Relaxed structures from a DFT study of one Ni atom on free-standing monolayer h-BN with a 21.8° tilt boundary of pentagons and heptagons, with N-N bonds

They can include metastable forms and reference structures, such as a clean host or a free molecule. Learned potentials proposed many of the starting structures, and made any amorphous part.

A slab (B48N48Ni, net moment 2 μB), relaxed in r2SCAN+rVV10:
97
Lattice="13.253 0 0 0 19.338 0 0 0 14" pbc="T T F"
N 2.941 19.333 5.935
N 9.55 19.335 5.928
B 10.411 1.107 6.04
N 5.172 0.713 6.109
N 11.783 0.713 6.067
B 3.799 1.106 6.054
B 3.8 18.227 6.061
B 10.416 18.229 6.057
N 5.173 18.622 6.114
N 11.789 18.621 6.09
B 8.159 -0.002 6.199
B 1.548 19.309 6.237
N 0.956 1.372 6.268
B 6.186 1.684 6.343
B 12.781 1.689 6.343
N 3.314 2.403 6.27
N 9.925 2.397 6.283
N 3.305 16.935 6.279
N 9.926 16.94 6.295
B 12.808 17.643 6.301
B 6.186 17.652 6.348
N 0.965 17.944 6.293
N 7.594 1.362 6.357
B 8.501 2.523 6.445
B 1.877 16.796 6.401
N 7.594 17.974 6.362
B 1.895 2.537 6.472
N 5.694 3.063 6.535
N 12.308 3.072 6.522
N 5.69 16.276 6.543
N 12.312 16.268 6.507
B 8.502 16.814 6.452
B 4.283 3.411 6.558
B 10.896 3.412 6.559
B 4.278 15.927 6.563
B 10.901 15.927 6.559
N 1.406 3.877 6.702
N 8.034 3.858 6.734
N 1.406 15.463 6.686
N 8.033 15.48 6.738
B 6.622 4.135 6.789
B 13.246 4.146 6.76
B 6.62 15.203 6.794
B 13.246 15.194 6.752
N 3.797 4.727 6.887
N 10.419 4.727 6.889
B 2.361 4.936 6.949
B 2.36 14.404 6.946
N 3.796 14.61 6.885
N 10.421 14.613 6.893
B 8.984 4.926 6.969
B 8.985 14.414 6.974
N 6.152 5.476 7.084
N 12.777 5.484 7.057
B 4.747 5.788 7.141
B 11.371 5.79 7.131
B 11.371 13.55 7.136
B 4.746 13.551 7.143
N 6.152 13.863 7.088
N 12.777 13.857 7.061
N 1.88 6.241 7.308
N 8.506 6.233 7.328
N 1.88 13.101 7.315
N 8.506 13.108 7.335
B 0.459 6.536 7.354
B 7.085 6.53 7.376
N 4.282 7.125 7.448
N 10.907 7.125 7.444
B 0.459 12.806 7.36
B 7.085 12.81 7.381
N 4.282 12.214 7.452
N 10.908 12.215 7.45
B 2.855 7.258 7.611
B 9.48 7.255 7.618
B 5.192 8.265 7.643
B 11.817 8.267 7.634
B 5.192 11.075 7.645
B 11.818 11.074 7.638
B 2.854 12.084 7.618
B 9.481 12.086 7.624
N 6.602 7.88 7.679
N 13.228 7.884 7.666
N 6.602 11.459 7.682
N 13.228 11.458 7.671
N 4.642 9.67 7.783
N 11.268 9.67 7.776
B 0.971 8.841 8.003
B 7.598 8.84 8.008
B 3.201 9.671 8.014
B 9.828 9.67 8.01
B 0.971 10.5 8.006
B 7.598 10.5 8.011
Ni 1.111 1.098 8.072
N 2.37 8.494 8.067
N 8.997 8.493 8.068
N 2.37 10.847 8.072
N 8.997 10.846 8.072

A slab (B48N48Ni, net moment 2 μB), relaxed in r2SCAN+rVV10:
97
Lattice="13.253 0 0 0 19.338 0 0 0 14" pbc="T T F"
N 2.928 0.013 5.922
N 9.538 0.011 5.917
B 3.787 1.12 6.037
B 10.403 1.118 6.04
B 10.398 18.24 6.038
N 5.16 0.726 6.095
N 11.776 0.726 6.078
B 3.786 18.242 6.058
N 5.159 18.635 6.108
N 11.77 18.633 6.064
B 1.536 0.04 6.23
B 8.147 0.011 6.191
N 3.292 2.414 6.248
N 0.952 1.404 6.279
N 7.581 1.374 6.345
B 6.173 1.696 6.328
B 12.795 1.705 6.284
N 9.913 2.408 6.27
N 3.301 16.948 6.292
N 9.912 16.951 6.292
B 6.173 17.665 6.349
B 12.767 17.661 6.349
N 0.943 17.979 6.282
B 8.489 2.534 6.428
B 1.864 2.553 6.376
N 7.582 17.987 6.359
N 5.677 3.074 6.514
N 12.3 3.081 6.482
B 4.265 3.423 6.531
B 10.888 3.422 6.532
N 12.295 16.279 6.536
B 1.882 16.816 6.497
B 8.489 16.826 6.454
B 4.27 15.941 6.581
B 10.884 15.938 6.573
N 5.681 16.289 6.553
N 1.393 3.887 6.656
N 8.02 3.87 6.709
B 13.233 4.156 6.724
N 1.393 15.476 6.729
N 8.021 15.493 6.749
B 6.608 4.147 6.764
B 6.61 15.216 6.807
B 13.233 15.206 6.781
N 3.783 4.74 6.85
N 10.408 4.737 6.862
B 2.347 4.946 6.912
B 8.972 4.937 6.943
N 3.784 14.626 6.914
N 10.406 14.624 6.906
N 12.764 5.493 7.031
B 2.348 14.416 6.976
B 8.971 14.424 6.986
N 6.139 5.488 7.056
B 4.733 5.799 7.111
B 11.359 5.8 7.106
B 11.358 13.56 7.147
N 6.14 13.875 7.103
N 12.764 13.867 7.076
B 4.734 13.564 7.162
N 1.867 6.249 7.281
N 8.493 6.242 7.304
B 0.446 6.544 7.33
N 1.867 13.11 7.331
N 8.493 13.118 7.344
B 7.072 6.539 7.352
N 4.269 7.135 7.423
N 10.895 7.134 7.424
B 0.446 12.815 7.372
B 7.072 12.821 7.39
N 4.269 12.225 7.463
N 10.895 12.224 7.455
B 2.841 7.265 7.589
B 9.468 7.263 7.597
N 13.215 7.89 7.648
B 5.179 8.274 7.625
B 11.805 8.274 7.618
B 5.179 11.084 7.646
B 11.805 11.082 7.637
B 2.842 12.091 7.627
B 9.467 12.094 7.628
N 6.589 7.889 7.66
N 6.589 11.468 7.685
N 13.215 11.465 7.674
N 4.629 9.678 7.774
N 11.255 9.677 7.767
B 0.958 8.846 7.989
B 7.585 8.847 7.994
B 3.188 9.675 8.005
B 9.815 9.676 8.001
B 0.958 10.505 8.003
B 7.585 10.506 8.006
N 2.357 8.499 8.051
N 8.984 8.5 8.052
N 2.357 10.851 8.071
N 8.984 10.852 8.069
Ni 1.113 18.259 8.083

A slab (B48N48Ni, net moment 2 μB), relaxed in r2SCAN+rVV10:
97
Lattice="13.253 0 0 0 19.338 0 0 0 14" pbc="T T F"
Ni 11.874 18.11 5.052
B 10.408 18.203 6.618
N 9.545 0.008 6.68
N 2.933 0.003 6.792
N 11.819 18.644 6.79
B 3.796 1.111 6.927
B 3.796 18.235 6.934
B 1.538 -0.002 7.048
N 5.168 0.718 6.98
B 10.399 1.084 7.001
N 5.168 18.627 6.988
B 8.167 19.334 7.033
N 11.78 0.714 7.051
N 9.926 16.94 7.061
B 12.828 17.622 7.081
N 0.965 1.358 7.22
N 3.301 2.398 7.171
N 3.306 16.946 7.173
B 6.188 17.659 7.208
N 0.974 17.973 7.197
N 7.597 17.976 7.186
N 7.593 1.347 7.285
B 6.185 1.676 7.254
B 12.81 1.677 7.276
B 1.875 2.52 7.332
B 1.882 16.816 7.314
B 8.511 16.819 7.277
N 9.923 2.353 7.351
B 8.496 2.498 7.442
B 10.896 15.943 7.408
N 5.693 16.285 7.418
N 12.314 16.276 7.387
N 12.314 3.036 7.539
N 5.689 3.051 7.462
B 4.277 3.401 7.477
B 4.281 15.938 7.455
B 10.899 3.369 7.608
N 1.407 15.485 7.602
N 8.038 15.494 7.616
N 1.405 3.847 7.652
N 8.029 3.835 7.72
B 6.618 4.12 7.738
B 6.626 15.216 7.676
B 13.246 15.21 7.662
B 13.247 4.116 7.753
N 3.795 4.714 7.813
N 3.797 14.625 7.784
N 10.422 14.636 7.788
N 10.42 4.69 7.914
B 2.359 4.915 7.888
B 2.361 14.421 7.851
B 8.987 14.429 7.86
B 8.983 4.899 7.964
N 6.151 5.464 8.017
N 12.777 5.456 8.046
B 4.749 13.562 8.031
B 11.371 13.569 8.037
N 6.155 13.876 7.973
N 12.778 13.873 7.972
B 4.745 5.778 8.062
B 11.371 5.764 8.12
N 1.88 6.223 8.243
N 1.881 13.115 8.207
N 8.508 13.12 8.217
N 8.505 6.216 8.282
B 0.458 6.519 8.299
B 7.084 6.519 8.304
N 4.284 12.223 8.329
N 10.909 12.228 8.338
B 0.459 12.818 8.256
B 7.088 12.821 8.259
N 4.282 7.119 8.351
N 10.908 7.11 8.389
B 9.48 7.245 8.546
B 2.854 7.251 8.515
B 5.192 8.263 8.531
B 11.817 8.26 8.546
B 5.193 11.081 8.516
B 11.817 11.082 8.522
N 6.602 11.467 8.549
B 2.856 12.092 8.492
B 9.481 12.096 8.499
N 6.601 7.877 8.575
N 13.227 7.876 8.576
N 13.228 11.466 8.552
N 4.644 9.672 8.652
N 11.27 9.672 8.66
N 2.37 8.498 8.938
N 8.995 8.499 8.948
B 0.972 8.843 8.879
B 7.597 8.844 8.882
B 3.203 9.673 8.875
B 9.828 9.674 8.881
B 0.972 10.503 8.869
B 7.598 10.504 8.868
N 2.37 10.849 8.926
N 8.996 10.85 8.927

A slab (B48N48Ni, net moment 2 μB), relaxed in r2SCAN+rVV10:
97
Lattice="13.253 0 0 0 19.338 0 0 0 14" pbc="T T F"
Ni 11.885 1.224 5.056
B 10.42 1.123 6.623
N 9.557 19.318 6.679
N 11.831 0.682 6.793
N 2.946 19.322 6.792
B 3.809 1.09 6.94
B 3.808 18.214 6.923
N 5.18 0.697 6.991
B 10.411 18.24 6.994
N 5.181 18.607 6.977
N 11.792 18.61 7.047
B 1.551 19.326 7.049
B 8.18 19.328 7.032
B 12.84 1.702 7.089
N 9.939 2.384 7.072
N 7.61 1.348 7.191
N 0.986 1.35 7.204
B 6.201 1.665 7.215
N 3.319 2.377 7.184
N 3.313 16.926 7.162
B 6.198 17.648 7.247
N 0.977 17.965 7.215
B 1.895 2.507 7.325
B 8.523 2.505 7.287
B 1.888 16.804 7.323
N 9.935 16.97 7.338
B 12.823 17.647 7.269
N 7.606 17.976 7.278
N 5.705 3.038 7.43
N 12.326 3.047 7.399
B 10.908 3.38 7.421
B 8.509 16.825 7.43
B 4.294 3.385 7.468
B 4.289 15.923 7.466
N 5.701 16.272 7.451
N 12.327 16.287 7.527
N 1.419 3.837 7.615
N 8.05 3.829 7.629
N 1.418 15.476 7.64
B 10.911 15.954 7.594
B 0.006 4.113 7.676
B 6.639 4.106 7.689
B 0.006 15.206 7.74
B 6.631 15.203 7.725
N 8.042 15.487 7.706
N 3.81 4.698 7.798
N 10.434 4.687 7.803
N 3.807 14.609 7.8
B 2.373 4.901 7.865
B 9 4.894 7.875
B 2.371 14.408 7.875
B 8.996 14.423 7.949
N 10.432 14.632 7.899
N 6.167 5.447 7.987
N 12.791 5.449 7.986
B 4.762 5.76 8.044
N 6.163 13.859 8.005
N 12.79 13.866 8.033
B 11.384 5.753 8.05
B 4.758 13.545 8.05
B 11.384 13.559 8.107
N 1.893 6.208 8.22
N 8.521 6.202 8.231
N 1.892 13.1 8.232
B 0.471 6.505 8.268
B 7.1 6.502 8.271
N 4.296 7.1 8.34
N 10.922 7.095 8.349
N 4.294 12.205 8.343
B 0.471 12.804 8.289
B 7.097 12.804 8.294
N 8.518 13.107 8.27
N 10.921 12.213 8.38
B 2.868 7.232 8.502
B 9.494 7.228 8.51
B 5.206 8.243 8.522
B 11.83 8.241 8.528
B 5.204 11.061 8.526
B 11.83 11.063 8.541
B 2.867 12.073 8.506
B 9.492 12.078 8.537
N 6.615 7.857 8.557
N 13.24 7.858 8.56
N 6.613 11.447 8.569
N 13.24 11.448 8.569
N 4.656 9.652 8.653
N 11.282 9.653 8.661
N 2.383 8.477 8.932
N 9.009 8.475 8.933
B 0.984 8.822 8.874
B 7.611 8.821 8.873
B 3.215 9.652 8.876
B 9.84 9.651 8.882
B 0.984 10.482 8.876
B 7.609 10.481 8.879
N 2.382 10.828 8.934
N 9.008 10.826 8.944

A slab (B48N48Ni, net moment 2 μB), relaxed in r2SCAN+rVV10:
97
Lattice="13.253 0 0 0 19.338 0 0 0 14" pbc="T T F"
N 12.317 16.094 5.841
B 12.774 17.467 5.854
N 11.852 18.525 5.91
B 10.88 15.859 5.996
N 9.931 16.955 5.992
N 2.897 0.024 6.217
B 13.25 15.066 6.194
B 1.875 16.756 6.23
N 3.295 16.941 6.212
N 0.924 17.905 6.209
B 3.777 18.255 6.204
B 10.486 18.253 6.239
N 10.407 14.539 6.327
N 1.404 15.4 6.281
B 8.519 16.812 6.254
N 5.152 18.641 6.31
B 1.477 0.023 6.353
N 5.156 0.725 6.425
B 3.776 1.118 6.405
N 8.036 15.455 6.387
B 4.286 15.919 6.369
N 5.695 16.279 6.381
B 6.199 17.67 6.363
N 7.62 17.98 6.409
N 12.777 13.751 6.534
B 8.98 14.366 6.528
B 6.627 15.188 6.51
N 3.28 2.401 6.635
B 11.361 13.482 6.628
B 2.366 14.353 6.566
N 3.8 14.58 6.562
N 0.905 1.387 6.669
B 6.197 1.661 6.721
B 1.847 2.543 6.742
B 8.238 19.308 6.694
N 7.612 1.32 6.847
B 4.75 13.528 6.838
N 6.153 13.842 6.77
N 5.689 3.044 6.9
B 4.273 3.405 6.893
N 1.88 13.055 6.931
N 8.503 13.077 6.946
N 9.668 19.26 6.854
N 1.395 3.889 6.998
B 0.458 12.752 6.973
B 12.774 1.756 7.124
B 8.513 2.475 7.063
N 12.3 3.119 7.053
N 8.031 3.841 7.14
B 6.619 4.127 7.122
B 13.24 4.192 7.085
N 10.9 12.19 7.087
B 7.086 12.796 7.071
N 9.932 2.32 7.234
B 10.883 3.395 7.2
N 3.793 4.735 7.158
B 2.357 4.952 7.203
N 4.283 12.207 7.195
B 10.481 1.011 7.313
N 10.404 4.74 7.269
B 8.971 4.932 7.319
N 6.148 5.486 7.334
N 12.77 5.538 7.278
B 9.478 12.082 7.307
B 4.744 5.804 7.365
B 11.36 5.823 7.369
B 11.811 11.082 7.418
N 13.225 11.456 7.432
B 2.854 12.082 7.352
N 1.878 6.275 7.504
B 0.457 6.587 7.524
B 5.191 11.09 7.485
N 6.601 11.475 7.477
Ni 12.785 18.723 7.48
N 8.495 6.263 7.561
B 7.076 6.558 7.578
N 4.279 7.156 7.599
N 10.896 7.17 7.587
N 11.847 0.84 7.732
B 5.188 8.303 7.719
B 11.812 8.314 7.69
N 11.258 9.713 7.712
B 2.852 7.301 7.764
B 9.471 7.302 7.776
N 6.596 7.925 7.794
N 13.224 7.942 7.763
N 4.637 9.71 7.751
B 0.967 10.553 7.9
B 7.597 10.556 7.897
N 2.366 10.904 7.935
N 8.997 10.908 7.909
B 3.198 9.728 7.993
B 9.823 9.731 7.964
B 0.969 8.908 8.058
B 7.593 8.905 8.057
N 2.368 8.56 8.159
N 8.992 8.567 8.151

A slab (B48N48Ni, net moment 2 μB), relaxed in r2SCAN+rVV10:
97
Lattice="13.253 0 0 0 19.338 0 0 0 14" pbc="T T F"
Ni 12.284 0.004 4.98
N 11.794 1.236 6.084
N 11.794 18.105 6.079
N 9.618 0.001 6.544
B 10.436 1.198 6.567
B 10.436 18.142 6.563
N 2.912 0.001 6.776
B 1.483 0.001 6.901
B 3.784 1.105 6.938
B 12.789 1.866 6.894
B 12.789 17.473 6.888
B 3.784 18.234 6.934
B 8.238 0.001 7.01
N 5.163 0.715 7.005
N 0.923 1.398 7.035
N 0.923 17.941 7.029
N 5.163 18.624 7.002
N 3.295 2.394 7.187
N 9.939 2.365 7.223
N 3.295 16.944 7.178
N 9.939 16.974 7.215
N 7.624 18.001 7.247
N 7.624 1.338 7.251
B 6.201 1.66 7.264
B 1.861 2.528 7.296
B 1.861 16.81 7.288
B 6.201 17.679 7.259
B 8.522 2.49 7.426
B 8.522 16.848 7.419
N 5.699 3.033 7.502
N 12.314 3.105 7.501
B 4.28 3.386 7.52
B 4.28 15.952 7.51
N 12.314 16.232 7.492
N 5.699 16.305 7.494
B 10.895 3.393 7.562
B 10.895 15.945 7.552
N 1.408 3.852 7.675
N 1.408 15.485 7.664
N 8.043 3.812 7.784
B 0 4.141 7.808
B 6.629 4.098 7.801
B 0 15.197 7.797
B 6.629 15.24 7.792
N 8.043 15.525 7.775
N 3.802 4.7 7.871
B 2.365 4.907 7.95
B 2.365 14.43 7.939
N 3.802 14.638 7.861
N 10.419 4.684 7.98
B 8.985 4.886 8.042
B 8.985 14.452 8.032
N 10.419 14.653 7.97
N 6.159 5.444 8.091
B 4.753 5.762 8.13
B 4.753 13.576 8.12
N 6.159 13.894 8.082
N 12.783 5.46 8.163
B 11.373 5.755 8.224
B 11.373 13.583 8.215
N 12.783 13.878 8.153
N 1.888 6.212 8.334
N 1.888 13.126 8.324
N 8.508 6.201 8.376
B 0.467 6.517 8.411
B 7.088 6.504 8.384
N 4.29 7.107 8.419
N 4.29 12.231 8.411
B 0.467 12.821 8.402
B 7.088 12.834 8.376
N 8.508 13.137 8.367
N 10.911 7.101 8.504
N 10.911 12.237 8.496
B 2.863 7.241 8.593
B 9.48 7.235 8.64
N 6.604 7.866 8.641
B 5.197 8.255 8.595
B 5.197 11.084 8.591
N 6.604 11.473 8.636
B 2.863 12.097 8.585
B 9.48 12.104 8.633
N 13.234 7.872 8.691
B 11.821 8.254 8.664
N 4.652 9.669 8.715
B 11.821 11.085 8.659
N 13.234 11.466 8.685
N 11.273 9.669 8.776
B 7.596 8.839 8.943
B 3.213 9.67 8.944
B 7.596 10.5 8.941
N 2.382 8.493 9.012
N 8.993 8.495 9.02
B 0.983 8.84 8.975
B 9.827 9.67 8.973
B 0.983 10.499 8.971
N 2.382 10.847 9.007
N 8.993 10.845 9.016

A slab (B48N48Ni, net moment 2 μB), relaxed in r2SCAN+rVV10:
97
Lattice="13.253 0 0 0 19.338 0 0 0 14" pbc="T T F"
N 2.378 8.492 4.991
N 8.989 8.494 4.982
B 0.98 8.839 5.027
B 9.823 9.669 5.029
B 0.98 10.499 5.029
N 2.378 10.846 4.993
N 8.989 10.844 4.984
B 7.592 8.838 5.059
B 3.209 9.669 5.057
B 7.592 10.5 5.061
N 11.269 9.669 5.225
N 13.23 7.872 5.311
B 11.817 8.253 5.338
N 4.649 9.669 5.286
B 11.817 11.084 5.341
N 13.23 11.466 5.315
B 2.86 7.241 5.41
B 9.477 7.234 5.362
N 6.6 7.865 5.362
B 5.193 8.254 5.407
B 5.193 11.083 5.409
N 6.6 11.473 5.365
B 2.86 12.097 5.414
B 9.477 12.103 5.366
N 10.908 7.101 5.499
N 10.908 12.237 5.503
N 8.504 6.2 5.626
B 0.463 6.517 5.591
B 7.084 6.503 5.619
N 4.286 7.106 5.584
N 4.286 12.231 5.588
B 0.463 12.82 5.596
B 7.084 12.834 5.624
N 8.504 13.137 5.632
N 1.884 6.212 5.669
N 1.884 13.126 5.675
N 12.779 5.46 5.839
B 11.369 5.755 5.778
B 11.369 13.582 5.784
N 12.779 13.878 5.845
N 6.155 5.443 5.911
B 4.75 5.762 5.873
B 4.75 13.575 5.878
N 6.155 13.894 5.916
N 10.416 4.684 6.022
B 8.982 4.886 5.96
B 8.982 14.452 5.966
N 10.416 14.653 6.028
N 3.798 4.7 6.131
B 2.362 4.907 6.053
B 2.362 14.43 6.059
N 3.798 14.638 6.137
N 8.04 3.812 6.218
B 6.626 4.098 6.2
B 13.25 4.141 6.194
B 6.626 15.24 6.206
B 13.25 15.197 6.2
N 8.04 15.525 6.223
N 1.404 3.852 6.327
N 1.404 15.485 6.332
B 10.891 3.393 6.44
B 10.891 15.945 6.445
N 5.695 3.033 6.499
N 12.31 3.105 6.5
B 4.277 3.386 6.482
B 4.277 15.952 6.487
N 12.31 16.232 6.505
N 5.695 16.304 6.504
B 8.518 2.49 6.575
B 8.518 16.847 6.579
N 7.62 1.337 6.75
B 6.197 1.659 6.737
B 1.858 2.527 6.704
B 1.858 16.81 6.709
B 6.197 17.679 6.739
N 3.292 2.394 6.814
N 9.936 2.364 6.779
N 3.292 16.944 6.818
N 9.936 16.973 6.783
N 7.62 18 6.752
B 8.234 0 6.99
N 5.16 0.714 6.995
N 0.919 1.398 6.965
N 0.919 17.94 6.968
N 5.16 18.624 6.996
B 1.48 0 7.098
B 3.78 1.105 7.062
B 12.785 1.866 7.106
B 12.785 17.472 7.11
B 3.78 18.233 7.064
N 2.909 0 7.223
B 10.432 1.197 7.434
B 10.432 18.142 7.436
N 9.615 0 7.456
N 11.791 1.236 7.916
N 11.791 18.104 7.919
Ni 12.284 0.002 9.018

A slab (B48N48Ni), relaxed in r2SCAN+rVV10:
97
Lattice="13.253 0 0 0 19.338 0 0 0 14" pbc="T T F"
Ni 12.293 0.004 4.981
N 11.799 1.234 6.086
N 11.799 18.103 6.076
N 9.623 -0.001 6.543
B 10.44 1.195 6.569
B 10.44 18.14 6.559
N 2.916 19.336 6.775
B 3.788 1.102 6.94
B 12.793 1.863 6.898
B 12.793 17.47 6.884
B 3.788 18.23 6.931
B 1.487 19.335 6.901
N 5.167 0.711 7.005
N 0.927 1.395 7.038
N 0.927 17.937 7.027
N 5.167 18.621 7
B 8.242 19.335 7.008
N 3.299 2.39 7.192
N 9.944 2.361 7.226
N 3.299 16.94 7.173
N 9.943 16.97 7.209
N 7.628 17.997 7.243
N 7.628 1.334 7.252
B 6.205 1.656 7.266
B 1.865 2.523 7.301
B 1.865 16.807 7.283
B 6.205 17.675 7.255
B 8.526 2.486 7.429
B 8.526 16.844 7.413
N 5.703 3.029 7.507
N 12.318 3.101 7.507
B 4.285 3.381 7.524
B 4.284 15.948 7.503
B 10.899 15.941 7.545
N 12.318 16.229 7.486
N 5.702 16.301 7.488
B 10.899 3.388 7.567
N 1.412 3.848 7.681
N 1.412 15.481 7.657
N 8.047 3.808 7.788
B 0.004 4.136 7.813
B 6.633 4.093 7.806
B 0.004 15.192 7.79
B 6.633 15.236 7.785
N 8.047 15.521 7.767
N 3.806 4.695 7.876
B 2.369 14.426 7.93
N 3.806 14.633 7.852
N 10.423 4.68 7.985
B 2.369 4.902 7.955
B 8.989 4.881 8.046
B 8.989 14.447 8.023
N 10.423 14.649 7.962
N 6.163 5.439 8.095
B 4.758 5.758 8.133
B 4.758 13.571 8.112
N 6.163 13.89 8.074
N 12.787 13.873 8.144
N 12.787 5.455 8.168
B 11.377 5.751 8.228
B 11.377 13.578 8.206
N 1.892 6.207 8.338
N 1.892 13.121 8.314
N 8.512 6.196 8.379
B 0.47 6.513 8.414
B 7.092 6.499 8.386
N 4.294 7.103 8.42
N 4.294 12.227 8.403
B 0.47 12.816 8.393
B 7.092 12.83 8.367
N 8.512 13.133 8.358
N 10.915 7.097 8.505
N 10.915 12.233 8.488
B 2.867 7.237 8.594
B 9.484 7.231 8.641
N 6.608 7.862 8.641
B 5.201 8.251 8.594
B 5.201 11.08 8.585
N 6.608 11.469 8.628
B 2.867 12.093 8.576
B 9.484 12.1 8.625
N 13.238 7.869 8.691
B 11.825 8.25 8.662
N 4.656 9.666 8.712
B 11.825 11.081 8.652
N 13.238 11.462 8.677
N 11.277 9.666 8.772
B 7.6 8.835 8.941
B 3.217 9.666 8.941
B 7.6 10.497 8.934
N 2.386 8.489 9.011
N 8.997 8.491 9.019
B 0.987 8.837 8.972
B 9.831 9.666 8.968
B 0.987 10.496 8.965
N 2.386 10.843 9
N 8.997 10.841 9.009

A slab (B48N48Ni, net moment 2 μB), relaxed in r2SCAN+rVV10:
97
Lattice="13.253 0 0 0 19.338 0 0 0 14" pbc="T T F"
N 2.954 0.016 5.814
N 9.573 0.013 5.872
B 3.813 18.241 5.929
N 5.186 0.725 6.022
B 3.814 1.12 5.976
B 10.432 1.118 6.038
B 10.422 18.24 6.004
N 5.184 18.634 5.995
B 1.563 0.014 6.088
B 8.174 0.009 6.112
N 11.803 0.725 6.112
N 3.323 16.945 6.143
N 9.935 16.936 6.138
N 11.8 18.641 6.139
N 3.32 2.404 6.235
B 6.198 17.661 6.224
N 1.006 17.987 6.21
N 7.607 17.982 6.235
N 0.988 1.368 6.287
N 7.61 1.37 6.281
B 6.2 1.692 6.272
B 12.833 1.691 6.321
N 9.944 2.405 6.262
B 1.901 16.822 6.309
B 8.51 16.816 6.311
B 12.859 17.681 6.333
B 1.896 2.529 6.391
B 8.517 2.53 6.397
B 4.294 15.937 6.439
N 5.705 16.283 6.412
N 5.706 3.066 6.485
N 12.335 3.063 6.514
B 4.294 3.412 6.522
B 10.921 3.41 6.547
B 10.903 15.936 6.482
N 12.327 16.293 6.496
N 1.423 15.493 6.626
N 8.045 15.483 6.604
N 1.425 3.86 6.691
N 8.049 3.863 6.685
B 6.637 4.139 6.74
B 0.018 15.21 6.724
B 6.634 15.209 6.667
B 0.013 4.138 6.755
N 3.811 14.625 6.779
N 10.434 14.621 6.799
N 3.813 4.725 6.855
N 10.44 4.725 6.867
B 2.377 4.928 6.929
B 9.003 4.928 6.931
B 2.377 14.424 6.867
B 8.996 14.419 6.861
N 6.169 5.479 7.033
N 12.796 5.479 7.044
B 4.761 13.562 7.036
N 6.166 13.87 6.97
N 12.795 13.877 7.011
B 4.763 5.79 7.096
B 11.391 5.79 7.106
B 11.387 13.565 7.066
N 1.897 13.121 7.236
N 8.52 13.116 7.225
N 1.898 6.236 7.28
N 8.524 6.237 7.279
B 0.477 6.535 7.325
B 7.102 6.535 7.319
B 0.477 12.821 7.294
B 7.099 12.818 7.27
N 4.299 7.129 7.391
N 10.926 7.13 7.399
N 4.297 12.227 7.351
N 10.925 12.229 7.369
B 5.207 11.085 7.546
B 2.871 12.098 7.525
B 9.495 12.097 7.527
B 2.872 7.261 7.559
B 9.498 7.261 7.562
N 6.618 7.888 7.606
N 13.245 7.888 7.613
B 5.209 8.273 7.569
B 11.836 8.273 7.577
B 11.835 11.086 7.562
N 6.616 11.47 7.577
N 13.245 11.472 7.593
N 4.659 9.68 7.692
N 11.286 9.681 7.702
B 0.989 8.852 7.929
B 7.614 8.852 7.925
B 3.219 9.682 7.923
B 9.844 9.682 7.927
B 0.989 10.511 7.918
B 7.613 10.511 7.911
N 2.388 8.506 7.99
N 9.012 8.507 7.991
N 2.387 10.859 7.972
N 9.011 10.858 7.972
Ni 11.861 17.661 8.186

A slab (B48N48Ni, net moment 2 μB), relaxed in r2SCAN+rVV10:
97
Lattice="13.253 0 0 0 19.338 0 0 0 14" pbc="T T F"
N 12.312 3.242 5.849
N 11.847 0.811 5.898
B 12.769 1.869 5.851
N 9.926 2.38 5.993
B 10.876 3.476 6.004
B 3.772 1.079 6.197
B 10.482 1.081 6.23
N 0.919 1.429 6.203
N 3.291 2.392 6.218
B 1.87 2.577 6.235
B 13.245 4.267 6.21
N 2.892 19.309 6.198
N 5.148 0.692 6.301
B 8.514 2.522 6.257
N 1.399 3.933 6.296
N 10.402 4.794 6.342
B 1.473 19.309 6.335
N 7.615 1.353 6.405
B 6.194 1.662 6.362
N 5.69 3.053 6.391
B 4.28 3.413 6.382
N 8.031 3.878 6.4
B 3.772 18.213 6.378
N 5.151 18.607 6.404
B 6.622 4.144 6.525
B 8.975 4.966 6.544
N 3.794 4.75 6.583
B 2.361 4.978 6.588
N 12.772 5.581 6.554
B 11.357 5.85 6.646
N 3.276 16.929 6.601
N 0.901 17.943 6.642
B 8.233 0.024 6.679
B 1.842 16.787 6.709
B 6.192 17.67 6.697
N 9.664 0.07 6.838
N 6.148 5.489 6.79
N 7.607 18.011 6.826
B 4.745 5.803 6.86
B 4.268 15.925 6.86
N 5.684 16.286 6.87
N 1.875 6.275 6.956
N 8.499 6.254 6.967
B 0.453 6.579 6.995
B 13.235 15.136 7.048
N 1.39 15.44 6.963
N 12.295 16.209 7.016
B 8.508 16.854 7.034
B 7.081 6.535 7.091
N 10.895 7.142 7.105
N 3.788 14.595 7.126
B 6.614 15.203 7.093
N 8.026 15.488 7.109
B 12.77 17.572 7.095
N 4.277 7.124 7.215
N 12.765 13.791 7.245
B 2.352 14.377 7.17
N 10.399 14.588 7.234
B 10.878 15.933 7.165
N 9.927 17.008 7.202
B 9.473 7.25 7.326
B 4.739 13.526 7.339
B 11.355 13.507 7.339
N 6.143 13.844 7.308
B 8.966 14.398 7.288
B 10.476 18.316 7.29
B 2.849 7.249 7.374
N 13.22 7.876 7.45
B 11.806 8.25 7.431
Ni 12.78 0.603 7.467
N 6.596 7.857 7.493
B 5.186 8.242 7.499
B 0.453 12.744 7.498
N 1.873 13.056 7.476
N 8.49 13.068 7.537
N 4.274 12.176 7.581
N 10.891 12.161 7.569
B 7.071 12.774 7.558
N 11.253 9.621 7.716
B 5.183 11.03 7.711
B 11.807 11.019 7.681
N 13.22 11.391 7.749
B 2.847 12.032 7.745
N 11.843 18.485 7.71
N 4.632 9.624 7.755
N 6.591 11.408 7.784
B 9.466 12.031 7.76
N 8.992 8.426 7.923
B 0.962 8.782 7.913
B 7.593 8.779 7.909
N 2.361 8.43 7.952
B 3.193 9.607 7.998
B 9.818 9.604 7.969
B 0.964 10.428 8.055
B 7.588 10.43 8.056
N 8.987 10.77 8.146
N 2.363 10.776 8.151
